Relaxed structures: amorphous Ta66Zr20Lu14 oxide

A learned potential made each cell by melting and quenching, and DFT then relaxed it at 0 K.

A cell of the glass, with its volume free (Lu4O68Ta20Zr6), relaxed in r2SCAN+rVV10:
98
Lattice="10.9298 0 0 0 10.9298 0 0 0 10.9298" pbc="T T T"
O 4.769 2.063 0.039
O 3.562 7.239 0.11
O 1.497 1.79 0.244
O 9.995 1.043 0.354
O 6.678 5.618 0.537
O 9.456 7.514 0.519
O 7.183 10.857 0.533
O 4.282 4.427 0.65
Ta 3.051 2.627 0.822
Ta 9.267 2.772 0.82
Ta 8.525 9.556 0.789
Zr 6.211 3.62 0.883
Zr 5.244 0.256 1.056
O 1.265 8.48 1.193
Lu 0.88 10.694 1.229
O 9.688 4.648 1.339
Ta 10.662 6.217 1.321
O 1.657 5.861 1.58
O 7.321 8.242 1.554
O 3.246 0.713 1.804
Ta 2.723 7.569 1.836
O 7.741 2.846 2.063
Ta 6.483 6.626 2.082
O 9.81 9.99 2.052
O 5.492 2.018 2.45
O 4.796 7.297 2.474
O 2.753 3.331 2.571
O 5.579 10.019 2.706
O 5.988 4.734 2.832
O 9.979 2.337 2.885
O 10.277 7.053 2.948
O 2.981 9.019 3.139
O 0.979 0.235 3.343
O 7.716 0.469 3.371
O 0.271 4.582 3.471
Ta 2.092 4.782 3.6
O 2.663 6.615 3.628
Ta 6.888 2.147 3.712
O 7.465 6.481 3.826
Zr 2.903 0.081 3.882
Lu 9.883 10.779 4.093
O 8.214 9.165 4.296
Ta 9.988 3.391 4.446
O 7.982 3.651 4.413
Ta 6.425 10.059 4.357
Zr 9.341 7.487 4.659
Ta 6.399 5.072 4.791
Zr 4.001 7.97 4.762
O 5.636 3.257 5.026
O 4.464 9.961 4.974
O 3.479 1.639 5.139
O 6.16 0.886 5.162
O 4.834 6.035 5.249
O 9.666 5.374 5.3
O 10.636 8.912 5.312
O 9.025 1.41 5.436
O 0.369 2.616 5.443
O 2.39 4.515 5.355
O 6.138 8.367 5.482
O 1.96 10.516 5.665
O 2.721 7.646 6.194
Ta 4.849 2.061 6.463
O 7.05 5.162 6.54
Lu 1.775 1.594 6.622
O 8.487 7.293 6.578
Lu 3.441 5.561 6.949
Zr 1.068 9.215 6.899
O 7.81 10.325 6.906
Ta 8.927 5.194 7.128
Ta 8.277 1.432 7.199
O 8.771 3.309 7.185
O 3.91 3.408 7.238
Ta 7.182 8.613 7.208
O 0.474 0.171 7.645
O 6.466 1.837 7.554
O 10.864 4.895 7.589
O 3.898 0.708 7.667
O 5.405 8.959 7.956
O 10.776 8.041 8.163
O 2.55 9.077 8.395
O 1.191 2.555 8.491
O 9.252 1.093 8.718
O 2.211 5.679 8.728
Ta 4.051 10.018 8.654
O 4.781 5.642 8.796
O 8.758 5.899 8.858
O 7.745 8.165 8.935
Ta 0.699 4.42 9.204
Ta 0.162 1.146 9.463
Ta 9.571 7.567 9.462
O 1.062 10.599 10.023
Ta 3.592 5.57 10.15
O 9.433 9.5 10.097
O 10.42 3.281 10.181
O 0.042 6.025 10.227
O 2.288 4 10.45
O 4.375 10.178 10.481
O 7.774 3.038 10.625

A cell of the glass, with its volume free (Lu4O68Ta20Zr6), relaxed in r2SCAN+rVV10:
98
Lattice="10.9027 0 0 0 10.9027 0 0 0 10.9027" pbc="T T T"
O 10.555 0.497 0.085
Lu 1.623 1.306 0.221
O 9.031 4.099 0.211
Ta 7.464 8.961 0.24
O 5.686 9.976 0.236
O 0.673 3.461 0.286
O 1.409 6.15 0.422
O 4.49 7.681 0.611
O 6.382 4.402 0.82
Ta 6.313 0.854 0.936
Zr 0.396 7.962 0.89
O 9.179 8.863 0.933
Zr 3.736 9.607 1.139
Ta 5.834 6.263 1.198
Ta 2.156 4.524 1.272
O 3.79 5.483 1.323
O 7.811 1.83 1.643
O 2.701 2.697 1.599
O 6.758 7.949 1.766
Lu 9.424 10.849 1.916
O 4.731 0.757 1.973
Zr 8.071 3.805 1.987
O 2.295 0.006 2.095
O 2.318 8.344 2.301
O 0.176 9.484 2.312
O 8.007 5.801 2.444
O 7.217 10.418 2.356
O 10.612 6.839 2.468
O 5.441 6.135 2.978
O 1.87 5.14 3.12
O 4.78 9.056 3.184
Zr 3.231 1.585 3.317
O 9.617 3.459 3.283
Lu 3.499 6.867 3.328
Ta 9.1 6.909 3.517
O 10.56 0.778 3.562
O 6.688 3.338 3.576
O 8.723 8.754 3.575
Ta 6.701 9.073 3.611
Ta 1.521 9.602 3.667
O 1.502 2.605 4.14
O 3.822 3.585 4.073
Ta 10.459 2.368 4.498
O 2.487 0.1 4.565
O 7.108 7.254 4.645
O 4.768 1.321 4.687
Ta 5.519 3.135 4.916
O 2.697 8.406 4.873
Ta 2.095 4.389 5.012
O 9.679 6.184 5.131
O 0.218 9.325 5.119
O 3.465 5.857 5.24
O 6.404 9.905 5.202
Lu 4.284 10.121 5.514
O 0.234 3.949 5.641
O 5.823 4.83 5.934
O 9.355 1.846 5.968
O 1.286 6.017 6.108
Ta 6.284 6.601 6.171
O 6.527 2.325 6.355
O 4.795 7.745 6.36
O 2.757 3.442 6.516
O 8.837 4.257 6.685
Ta 2.915 7.066 6.747
Ta 10.321 5.36 6.816
Ta 10.742 9.107 6.936
Ta 8.084 2.481 7.317
O 9.405 10.275 7.295
O 9.943 7.409 7.366
O 1.612 8.326 7.386
O 3.446 10.479 7.45
O 7.36 6.805 7.645
O 3.053 5.747 8.09
O 0.699 4.429 8.275
O 7.759 1.006 8.403
Ta 2.609 3.621 8.44
O 4.54 3.363 8.493
O 0.611 10.148 8.558
O 7.284 3.739 8.733
O 3.634 8.063 8.658
O 9.488 5.353 8.803
Ta 2.542 9.677 8.831
O 9.803 2.299 8.893
O 1.934 2.06 9.107
Ta 8.74 7.136 9.117
Zr 9.349 0.136 9.263
O 8.262 9.035 9.273
Ta 10.312 3.832 9.8
Ta 5.792 3.874 9.778
O 5.192 5.722 10.005
O 10.313 7.503 10.059
O 2.853 4.437 10.215
Zr 3.245 6.599 10.159
O 3.122 10.768 10.342
O 7.45 6.984 10.544
O 5.702 2.131 10.621
O 2.12 8.528 10.632
O 7.949 0.006 10.859

A cell of the glass, with its volume free (Lu4O68Ta20Zr6), relaxed in r2SCAN+rVV10:
98
Lattice="10.8517 0 0 0 10.8517 0 0 0 10.8517" pbc="T T T"
Ta 5.872 9.728 0.174
O 5.944 4.733 0.373
O 2.201 8.178 0.664
O 1.638 2.524 0.811
O 9.081 5.528 0.783
O 3.884 10.003 0.793
O 10.206 0.599 0.905
O 3.439 4.344 1.175
O 6.077 8.02 1.214
O 6.358 10.833 1.568
O 5.118 2.355 1.808
O 1.302 6.007 1.814
O 7.799 3.672 2.067
O 10.792 3.93 2.124
Ta 5.251 4.214 2.135
O 1.046 9.812 2.195
Ta 2.808 9.177 2.281
Ta 1.836 4.378 2.418
Ta 9.297 4.905 2.574
O 3.602 7.253 2.668
Ta 10.277 10.78 2.731
O 6.088 5.839 2.795
O 2.983 0.346 2.999
Zr 5.032 0.682 2.966
Ta 5.629 7.668 3.022
O 9.284 9.266 2.983
O 8.952 1.247 3.098
O 4.707 9.432 3.195
O 3.756 4.73 3.519
O 9.515 6.513 3.479
O 1.498 2.978 3.767
O 6.076 3.479 3.96
Zr 7.893 2.466 4.145
O 0.482 0.501 4.235
O 1.378 5.454 4.249
O 2.255 8.528 4.235
O 7.03 7.974 4.277
O 6.496 0.615 4.387
O 9.314 3.866 4.374
Ta 2.243 1.376 4.531
Ta 2.919 6.604 4.471
O 4.082 2.106 4.582
Zr 9.145 8.116 4.647
O 4.722 7.191 4.895
Ta 4.794 3.856 5.45
Lu 0.381 3.927 5.58
O 8.804 10.072 5.647
O 0.003 8.335 5.655
O 2.735 10.739 5.734
O 6.124 5.239 5.824
O 3.409 5.104 5.945
O 8.22 1.68 6.004
O 8.259 6.864 6.124
Ta 1.629 9.168 6.097
Ta 6.987 10.627 6.059
O 1.85 2.312 6.193
Ta 6.233 7.107 6.23
O 2.323 7.298 6.312
O 6.034 9.079 6.319
O 0.396 10.667 6.855
O 5.69 0.733 7.073
Ta 9.618 0.783 7.084
O 5.162 3.143 7.103
O 9.652 4.879 7.162
O 10.344 2.537 7.319
O 1.382 4.804 7.447
O 4.639 6.791 7.525
Lu 2.234 0.914 7.79
Ta 2.881 6.053 7.807
O 2.431 9.491 7.881
O 8.077 10.768 7.907
Ta 8.73 6.39 8.004
O 6.92 7.246 8.085
O 9.368 8.228 8.174
Ta 5.611 1.783 8.612
Ta 10.788 4.131 8.694
O 1.291 2.562 9.026
O 10.094 0.505 9.093
O 3.789 2.088 9.088
O 2.11 7.214 9.097
O 3.878 5.018 9.167
O 10.186 5.963 9.241
O 7.653 5.312 9.258
O 7.004 2.623 9.504
Ta 9.257 9.581 9.457
Lu 5.619 6.371 9.593
O 5.519 0.2 9.671
O 4.77 8.385 9.838
Zr 2.883 9.099 9.879
O 1.76 0.173 9.997
O 9.857 3.12 10.108
O 1.28 4.792 10.075
Zr 2.847 3.562 10.202
O 7.655 9.364 10.352
Ta 0.482 1.469 10.55
O 10.458 8.76 10.544
Zr 7.898 3.994 10.789
Lu 0.568 6.802 10.849

A cell of the glass, with its volume free (Lu5O67Ta19Zr6), relaxed in r2SCAN+rVV10:
97
Lattice="11.0415 0 0 0 11.0415 0 0 0 11.0415" pbc="T T T"
O 6.848 6.528 0.143
Ta 0.731 9.873 0.126
O 3.128 2.779 0.186
O 2.629 9.341 0.246
O 1.48 0.768 0.484
Ta 6.887 8.563 0.512
O 5.629 10.23 0.479
O 3.004 6.345 0.883
Ta 5.013 6.339 0.947
O 8.782 8.05 1.022
O 9.304 2.647 1.144
O 5.697 1.859 1.189
Ta 9.392 6.288 1.589
Ta 2.399 2.057 1.797
Lu 7.264 3.456 1.9
O 0.186 5.989 1.904
O 0.389 9.053 1.856
O 7.608 9.97 1.906
O 5.679 7.76 1.982
Ta 6.161 0.259 2.059
O 0.809 2.985 2.102
O 5.328 4.92 2.205
O 8.205 5.251 2.455
Zr 1.78 6.988 2.528
Zr 9.518 9.344 2.592
O 10.082 0.301 2.74
Ta 10.24 2.166 2.734
O 2.561 0.451 2.822
O 3.533 3.009 2.94
O 7.378 1.309 3.13
O 3.045 8.482 3.322
O 4.981 10.725 3.319
O 9.546 7.442 3.358
O 2.928 5.593 3.504
O 9.044 3.144 3.806
Ta 4.548 4.306 3.983
O 6.267 3.442 4.144
Ta 3.178 10.193 4.054
O 0.319 1.768 4.38
O 1.115 7 4.508
O 9.989 9.521 4.593
Ta 7.666 2.168 4.879
O 1.427 10.258 4.946
Ta 10.737 0.191 5.149
O 4.649 5.778 5.193
O 8.885 0.781 5.313
Zr 10.185 7.541 5.34
Ta 2.834 6.503 5.421
O 3.736 3.245 5.531
O 3.836 10.627 5.76
O 10.085 5.544 5.925
O 8.475 7.857 6.25
O 3.067 8.098 6.225
O 8.487 3.242 6.337
O 6.469 1.711 6.351
O 0.631 3.095 6.571
O 2.291 5.22 6.656
Ta 2.498 3.248 6.921
O 0.053 0.177 6.991
O 0.368 8.101 7.046
Ta 10.167 4.151 7.068
Lu 2.014 9.779 7.126
O 6.567 9.734 7.314
Lu 5.098 0.148 7.392
O 2.756 1.419 7.577
Ta 7.688 8.376 7.909
Ta 7.353 2.558 7.961
O 6.567 6.902 8.325
O 9.367 9.577 8.313
O 6.299 4.048 8.394
O 3.818 9.625 8.425
O 8.735 1.293 8.548
O 11.013 5.009 8.489
O 8.826 3.893 8.638
Zr 11.004 7.102 8.74
Ta 10.181 0.118 8.821
O 2.881 3.633 8.819
O 9.018 6.85 8.752
O 6.091 1.478 8.883
O 2.033 6.557 9.204
O 1.189 10.58 9.2
O 0.172 1.981 9.271
Zr 7.501 5.505 9.473
Zr 2.136 1.574 9.65
O 7.396 9.003 9.872
O 3.935 0.598 10.06
Ta 2.6 5.177 10.221
Lu 5.22 2.881 10.299
O 0.241 8.271 10.323
Ta 4.116 9.699 10.272
Lu 10.201 3.571 10.4
O 4.591 5.06 10.449
O 4.959 8.003 10.63
O 10.117 10.765 10.736
O 1.08 4.382 10.84
O 7.067 3.828 10.856
O 9.339 5.483 10.911

A cell of the glass, with its volume free (Lu4O68Ta20Zr6), relaxed in r2SCAN+rVV10:
98
Lattice="10.8083 0 0 0 10.8083 0 0 0 10.8083" pbc="T T T"
O 0.761 3.987 0.049
O 6.923 6.81 0.067
Lu 10.765 8.907 0.245
Zr 2.595 0.126 0.368
O 9.049 5.256 0.383
O 1.305 1.747 0.519
O 0.464 6.728 0.512
Lu 5.76 8.471 0.596
O 9.259 2.632 0.876
O 3.365 4.027 1.183
O 4.057 9.748 1.179
O 3.996 1.473 1.422
Ta 8.011 3.854 1.53
Ta 1.629 3.31 1.755
O 5.977 3.886 1.811
O 1.146 10.046 1.781
O 4.795 7.073 1.943
O 9.325 8.248 1.859
Zr 10.387 6.392 2.331
O 6.419 1.077 2.35
O 0.409 4.505 2.529
Ta 4.85 0.079 2.584
O 8.622 5.262 2.776
O 6.129 9.207 2.754
O 1.086 1.821 2.972
Ta 4.452 4.093 2.981
O 8.006 2.875 3.276
O 3.083 0.063 3.513
O 2.629 3.705 3.517
O 1.262 7.078 3.532
Zr 8.399 8.814 3.649
Ta 1.082 10.769 3.574
Ta 5.248 7.421 3.674
O 10.21 9.851 3.912
O 5.126 2.765 4.047
O 4.733 5.594 4.046
O 7.124 7.217 3.992
Ta 6.829 1.731 4.191
O 9.623 7.118 4.173
O 5.334 0.244 4.517
O 8.035 0.215 4.469
O 3.753 8.296 4.546
Ta 8.725 5.515 4.78
Lu 1.029 3.098 4.92
O 0.105 1.083 5.033
O 7.031 4.633 5.069
O 1.719 9.633 5.139
O 10.095 4.4 5.209
Ta 1.954 7.573 5.153
Zr 3.633 10.658 5.64
O 2.482 1.554 5.748
Ta 9.536 0.05 5.801
O 2.509 5.902 5.925
O 8.656 9.024 5.85
O 6.718 2.19 6.093
O 5.473 7.06 6.131
O 8.28 6.396 6.446
O 0.478 7.733 6.461
Ta 6.311 5.371 6.638
O 9.053 1.583 6.722
O 4.704 4.48 6.819
O 1.787 3.513 6.93
O 4.962 9.567 6.947
O 4.412 1.228 7.144
O 2.854 8.177 7.229
Zr 9.41 7.88 7.408
O 10.482 10.012 7.365
Ta 2.924 4.971 7.605
O 2.389 10.68 7.574
Ta 2.607 1.876 7.748
Ta 7.506 2.293 7.783
Ta 4.756 7.796 7.809
O 7.377 4.233 7.931
O 7.26 0.139 7.962
Ta 1.337 9.132 7.968
O 6.379 6.522 8.361
Zr 5.257 0.068 8.563
O 1.354 5.568 8.601
O 3.819 6.334 8.63
O 0.949 1.689 8.761
O 3.397 3.419 8.834
O 9.205 6.241 8.852
O 6.054 2.014 9.029
O 0.156 7.966 9
O 9.994 3.833 9.101
O 8.55 8.843 9.054
O 8.777 1.697 9.225
O 5.007 8.868 9.37
O 3.676 0.987 9.639
Ta 8.273 10.589 9.623
Ta 7.582 5.584 9.72
Ta 10.785 5.52 9.817
O 1.777 9.616 9.854
Ta 10.514 2.287 10.099
O 6.996 3.95 10.518
O 9.941 0.051 10.565
Lu 4.76 2.876 10.591
O 6.759 10.411 10.665

A cell of the glass, with its volume free (Lu4O68Ta20Zr6), relaxed in r2SCAN+rVV10:
98
Lattice="11.0796 0 0 0 11.0796 0 0 0 11.0796" pbc="T T T"
O 5.993 0.023 0.003
O 6.044 4.825 0.002
O 8.779 6.852 0.098
Ta 4.218 0.98 0.452
O 3.191 2.71 0.511
O 8.449 1.836 0.616
O 5.591 2.431 0.632
O 3.187 5.493 0.647
O 6.677 8.902 0.742
Ta 4.488 4.17 0.908
O 2.288 0.311 1.103
Lu 1.077 2.327 1.137
O 0.76 6.344 1.055
Ta 8.577 8.404 1.08
O 1.914 8.865 1.313
O 10.539 0.979 1.641
O 10.381 8.749 1.647
O 8.495 10.536 1.62
O 7.848 3.865 1.884
Ta 6.628 10.772 1.947
O 4.573 0.102 2.103
Ta 0.55 7.593 2.428
O 10.855 3.538 2.547
Zr 9.105 2.233 2.644
O 4.856 4.064 2.683
O 5.939 6.462 2.75
O 8.049 7.884 2.835
Lu 2.771 10.016 2.92
O 7.124 1.203 3.063
O 1.964 2.341 3.37
Zr 6.758 4.704 3.388
O 6.266 9.66 3.36
O 10.284 6.801 3.455
O 1.733 5.752 3.719
O 1.437 8.502 3.843
O 4 8.494 3.779
Ta 0.979 4.053 3.996
Ta 5.776 7.848 3.965
O 10.14 1.161 4.164
O 8.197 3.103 4.393
O 4.587 1.456 4.595
O 7.98 5.75 4.578
Ta 8.864 7.507 4.61
O 2.027 10.965 4.733
O 9.546 9.345 4.778
Ta 2.831 1.639 5.032
Zr 6.546 1.984 5.053
O 6.014 4.003 5.2
Lu 2.62 7.287 5.162
O 10.802 4.135 5.27
O 4.807 6.605 5.269
O 7.114 8.051 5.34
O 2.249 3.437 5.533
Ta 9.707 11.06 5.452
O 8.057 0.631 6.018
O 9.834 6.699 6.065
Lu 8.943 4.547 6.189
O 0.841 8.427 6.602
O 3.29 9.018 6.559
Zr 5.497 5.403 6.757
O 1.692 5.88 6.779
Ta 1.781 10.311 6.8
O 11.051 11.035 6.762
O 2.659 0.959 6.858
O 6.145 1.938 6.98
O 4.177 4.008 7.209
O 8.981 2.768 7.482
Ta 2.322 4.24 7.483
O 7.335 5.432 7.605
Ta 11.056 7.016 7.589
Ta 7.628 1.451 8.05
O 0.933 3.061 7.963
O 4.401 6.781 7.961
O 10.139 5.219 8.139
Ta 3.701 8.421 8.431
O 7.329 10.696 8.439
O 9.664 7.77 8.541
O 1.988 9.85 8.611
O 5.112 9.472 8.824
Zr 10.385 3.065 9.122
O 2.72 4.754 9.24
Zr 8.47 6.253 9.209
O 1.035 6.871 9.235
O 9.206 1.16 9.341
O 7.06 7.766 9.305
O 6.826 2.413 9.456
Ta 6.806 9.514 9.837
O 3.489 0.048 10.1
O 8.716 4.231 10.085
O 3.035 8.273 10.215
O 0.124 1.678 10.426
O 8.713 9.733 10.464
O 0.522 4.151 10.646
Ta 1.609 5.652 10.576
O 0.2 10.189 10.594
Ta 2.024 9.912 10.761
Ta 9.792 0.329 11.023
Ta 7.346 3.334 11.057
